Relaxed structures from a DFT study of these cases:
- H2 adsorbed on amorphous Al2O3 with 7.2 OH per nm², carrying the product of O-H* + RuO4 → O-RuO3(OH)*
- the reaction RuO3(OH)* + H2 → (RuO3(OH)·H2)* (with its H-H bond parted) on amorphous Al2O3 with 7.2 OH per nm², carrying the product of O-H* + RuO4 → O-RuO3(OH)*

They can include metastable forms and reference structures, such as a clean host or a free molecule. Learned potentials proposed many of the starting structures, and made any amorphous part.

A slab (Al36H16O65Ru), relaxed in r2SCAN+rVV10 with the first 52 atoms held:
118
Lattice="10.3634 0 0 -0.0736 10.699 0 0 0 27.5" pbc="T T F"
H 0.559 4.656 6
H 9.607 0.713 6.199
H 5.632 10.403 6.731
O 0.467 5.129 6.829
O 9.748 10.666 6.761
H 9.216 6.821 7.071
O 5.081 10.394 7.52
H 5.85 3.325 7.611
H 1.074 0.032 7.696
O 8.667 6.339 7.703
O 9.895 2.857 7.856
O 7.309 9.059 7.923
O 7.394 1.112 8.008
O 5.21 2.731 8.013
O 2.407 3.369 8.13
Al 9.449 4.684 8.081
Al 1.776 5.05 8.104
O 2.843 6.349 8.106
Al 8.641 10.293 8.097
O 1.708 0.529 8.281
Al 1.059 2.227 8.485
Al 5.694 1.061 8.626
O 7.882 4.029 8.639
O 9.609 8.793 8.656
Al 8.473 2.212 8.85
Al 5.698 9.097 8.78
Al 8.071 7.672 8.858
O 3.776 9.044 9.201
Al 3.864 3.176 9.336
O 0.419 4.942 9.326
O 9.387 0.712 9.424
Al 3.141 7.388 9.432
O 4.031 1.361 9.509
O 6.329 7.542 9.528
Al 2.936 10.63 9.5
O 5.972 10.427 9.972
Al 6.879 4.149 10.114
O 0.801 2.328 10.245
O 5.134 4.168 10.174
Al 10.305 8.272 10.16
O 1.593 7.613 10.329
O 9.011 7.104 10.36
O 7.605 2.534 10.503
O 2.728 4.054 10.619
Al 0.226 0.58 10.739
O 4.096 6.629 10.674
Al 0.954 4.024 10.781
O 1.936 10.629 10.955
O 7.274 5.504 11.122
Al 5.875 6.843 11.183
O 9.971 9.604 11.252
Al 4.009 4.947 11.604
Al 8.894 5.93 11.71
Al 5.928 10.145 11.675
O 10.083 4.565 11.974
Al 8.062 1.797 12.067
Al 1.967 7.272 12.071
O 9.8 1.373 12.175
O 6.331 8.415 12.174
O 7.174 0.386 12.461
O 2.471 5.654 12.572
O 5.222 5.956 12.623
O 4.428 10.548 12.61
O 0.259 7.436 12.682
Al 2.541 10.394 12.702
O 4.489 3.58 12.812
Al 10.054 9.144 12.894
O 2.748 8.519 13.045
O 7.585 3.052 13.196
O 2.28 1.446 13.289
O 8.627 5.91 13.529
O 0.87 10.222 13.515
Al 0.379 1.221 13.688
Al 3.481 2.552 13.792
Al 5.998 3.292 13.816
Al 9.73 4.366 13.849
Al 7.033 8.504 13.827
O 8.786 8.612 13.968
Al 5.075 0.124 14.307
Al 2.256 5.41 14.297
Al 5.13 6.144 14.322
O 0.22 2.883 14.37
O 5.002 1.882 14.533
Al 9.936 7.071 14.493
O 0.566 5.558 14.588
O 6.491 9.957 14.74
O 9.344 0.815 14.828
H 1.613 3.346 14.838
O 2.57 3.732 14.795
O 6.487 7.139 14.789
O 6.025 4.702 14.93
O 3.475 6.593 14.895
Al 2.767 8.362 14.897
O 3.476 10.086 14.971
Al 7.643 5.611 15.099
O 0.963 8.082 15.241
O 8.667 4.139 15.382
Al 7.939 10.654 15.58
Al 9.215 2.452 15.695
H 0.724 8.888 15.751
O 8.824 6.749 15.957
O 7.589 1.595 16.241
H 8.516 7.596 16.342
O 1.306 10.366 16.571
H 0.892 0.529 16.652
O 3.149 8.572 16.745
O 8.354 9.431 16.748
O 2.884 1.595 16.837
O 4.981 0.014 16.852
H 6.905 1.865 16.855
Ru 3.201 10.661 17.044
O 10.272 2.056 17.062
H 5.143 2.959 17.247
H 2.659 8.09 17.419
H 0.437 2.721 17.504
H 8.933 9.682 17.47
H 5.365 2.892 17.956
O 3.033 10.291 18.678

A slab (Al36H16O65Ru), relaxed in r2SCAN+rVV10 with the first 52 atoms held:
118
Lattice="10.3634 0 0 -0.0736 10.699 0 0 0 27.5" pbc="T T F"
H 0.559 4.656 6
H 9.607 0.713 6.199
H 5.632 10.403 6.731
O 0.467 5.129 6.829
O 9.748 10.666 6.761
H 9.216 6.821 7.071
O 5.081 10.394 7.52
H 5.85 3.325 7.611
H 1.074 0.032 7.696
O 8.667 6.339 7.703
O 9.895 2.857 7.856
O 7.309 9.059 7.923
O 7.394 1.112 8.008
O 5.21 2.731 8.013
O 2.407 3.369 8.13
Al 9.449 4.684 8.081
Al 1.776 5.05 8.104
O 2.843 6.349 8.106
Al 8.641 10.293 8.097
O 1.708 0.529 8.281
Al 1.059 2.227 8.485
Al 5.694 1.061 8.626
O 7.882 4.029 8.639
O 9.609 8.793 8.656
Al 8.473 2.212 8.85
Al 5.698 9.097 8.78
Al 8.071 7.672 8.858
O 3.776 9.044 9.201
Al 3.864 3.176 9.336
O 0.419 4.942 9.326
O 9.387 0.712 9.424
Al 3.141 7.388 9.432
O 4.031 1.361 9.509
O 6.329 7.542 9.528
Al 2.936 10.63 9.5
O 5.972 10.427 9.972
Al 6.879 4.149 10.114
O 0.801 2.328 10.245
O 5.134 4.168 10.174
Al 10.305 8.272 10.16
O 1.593 7.613 10.329
O 9.011 7.104 10.36
O 7.605 2.534 10.503
O 2.728 4.054 10.619
Al 0.226 0.58 10.739
O 4.096 6.629 10.674
Al 0.954 4.024 10.781
O 1.936 10.629 10.955
O 7.274 5.504 11.122
Al 5.875 6.843 11.183
O 9.971 9.604 11.252
Al 4.009 4.947 11.604
Al 8.894 5.931 11.71
Al 5.93 10.143 11.674
O 10.083 4.566 11.975
Al 8.061 1.798 12.068
Al 1.966 7.272 12.071
O 9.8 1.373 12.175
O 6.333 8.414 12.173
O 7.174 0.385 12.461
O 2.47 5.655 12.572
O 5.221 5.958 12.623
O 4.428 10.546 12.603
O 0.258 7.437 12.682
Al 2.541 10.394 12.703
O 4.489 3.582 12.816
Al 10.053 9.144 12.894
O 2.745 8.519 13.044
O 7.584 3.05 13.199
O 2.28 1.446 13.29
O 8.627 5.911 13.529
O 0.869 10.223 13.516
Al 0.379 1.223 13.687
Al 3.481 2.552 13.796
Al 5.998 3.29 13.822
Al 9.731 4.368 13.85
Al 7.033 8.503 13.826
O 8.786 8.614 13.969
Al 5.076 0.122 14.297
Al 2.257 5.412 14.297
Al 5.131 6.144 14.322
O 0.219 2.884 14.371
O 5.002 1.878 14.532
Al 9.936 7.072 14.493
O 0.567 5.56 14.589
O 6.49 9.956 14.739
O 9.341 0.818 14.826
H 1.614 3.349 14.84
O 2.569 3.735 14.794
O 6.487 7.14 14.79
O 6.027 4.703 14.931
O 3.475 6.596 14.897
Al 2.767 8.364 14.897
O 3.482 10.082 14.966
Al 7.643 5.612 15.099
O 0.962 8.085 15.241
O 8.668 4.14 15.383
Al 7.938 10.652 15.576
Al 9.215 2.453 15.695
H 0.723 8.895 15.745
O 8.824 6.749 15.958
O 7.581 1.597 16.236
H 8.514 7.597 16.341
O 1.303 10.372 16.566
H 0.89 0.536 16.651
O 8.351 9.433 16.748
O 2.905 1.597 16.788
O 3.133 8.578 16.754
H 6.925 1.843 16.887
O 4.908 10.681 16.87
Ru 3.201 10.665 17.039
O 10.264 2.047 17.064
H 2.613 8.112 17.417
H 0.407 2.702 17.545
H 8.944 9.682 17.46
O 3.005 10.337 18.68
H 2.482 2.667 19.137
H 2.115 2.155 19.532

A slab (Al36H14O65Ru), relaxed in r2SCAN+rVV10 with the first 52 atoms held:
116
Lattice="10.3634 0 0 -0.0736 10.699 0 0 0 27.5" pbc="T T F"
H 0.559 4.656 6
H 9.607 0.713 6.198
H 5.632 10.403 6.731
O 0.467 5.129 6.828
O 9.748 10.666 6.761
H 9.216 6.821 7.071
O 5.081 10.394 7.52
H 5.85 3.325 7.611
H 1.074 0.032 7.696
O 8.667 6.339 7.703
O 9.895 2.857 7.856
O 7.309 9.059 7.923
O 7.394 1.112 8.008
O 5.21 2.731 8.013
O 2.407 3.369 8.13
Al 9.449 4.684 8.081
Al 1.776 5.05 8.104
O 2.843 6.349 8.106
Al 8.641 10.293 8.097
O 1.708 0.529 8.281
Al 1.059 2.227 8.485
Al 5.694 1.061 8.626
O 7.882 4.029 8.639
O 9.609 8.793 8.656
Al 8.473 2.212 8.85
Al 5.698 9.097 8.78
Al 8.071 7.672 8.858
O 3.776 9.044 9.201
Al 3.864 3.176 9.336
O 0.419 4.942 9.326
O 9.387 0.712 9.424
Al 3.141 7.388 9.432
O 4.031 1.361 9.509
O 6.329 7.542 9.528
Al 2.936 10.63 9.5
O 5.972 10.427 9.972
Al 6.879 4.149 10.114
O 0.801 2.328 10.245
O 5.134 4.168 10.174
Al 10.305 8.272 10.16
O 1.593 7.613 10.329
O 9.011 7.104 10.36
O 7.605 2.534 10.503
O 2.728 4.054 10.619
Al 0.226 0.58 10.739
O 4.096 6.629 10.674
Al 0.954 4.024 10.782
O 1.936 10.629 10.955
O 7.274 5.504 11.122
Al 5.875 6.843 11.183
O 9.971 9.604 11.252
Al 4.009 4.947 11.604
Al 8.891 5.937 11.704
Al 5.938 10.142 11.674
O 10.068 4.559 11.969
Al 8.071 1.799 12.064
Al 1.966 7.262 12.075
O 9.815 1.383 12.188
O 6.341 8.412 12.172
O 7.193 0.381 12.454
O 2.468 5.651 12.574
O 5.222 5.954 12.623
O 4.436 10.534 12.606
O 0.247 7.428 12.676
Al 2.55 10.389 12.7
O 4.506 3.55 12.783
Al 10.05 9.13 12.889
O 2.739 8.521 13.04
O 7.605 3.053 13.2
O 2.294 1.427 13.32
O 8.614 5.917 13.522
O 0.865 10.205 13.519
Al 0.408 1.196 13.686
Al 3.468 2.59 13.837
Al 5.996 3.283 13.797
Al 9.705 4.389 13.823
Al 7.028 8.496 13.829
O 8.784 8.624 13.977
Al 5.077 0.127 14.297
Al 2.265 5.366 14.313
Al 5.117 6.129 14.324
O 0.295 2.909 14.35
O 5.017 1.877 14.534
Al 9.944 7.068 14.498
O 0.556 5.551 14.567
H 1.241 3.244 14.679
O 6.501 9.963 14.732
O 9.356 0.883 14.835
O 2.603 3.75 14.799
O 6.477 7.134 14.791
O 6.037 4.693 14.917
O 3.471 6.602 14.889
Al 2.772 8.346 14.893
O 3.505 10.06 14.985
Al 7.632 5.613 15.088
O 0.964 8.076 15.242
O 8.677 4.127 15.358
Al 7.963 10.645 15.551
Al 9.167 2.461 15.766
H 0.728 8.884 15.751
O 8.822 6.733 15.954
O 7.59 1.565 16.28
H 8.521 7.581 16.344
H 0.929 0.516 16.649
O 1.322 10.35 16.575
O 8.411 9.433 16.716
O 2.925 1.555 16.839
O 3.137 8.552 16.756
H 6.873 1.793 16.871
O 4.941 10.659 16.89
O 10.276 2.144 17.084
Ru 3.235 10.624 17.059
H 0.482 2.825 17.443
H 2.626 8.083 17.424
H 8.954 9.697 17.46
O 3.039 10.257 18.691
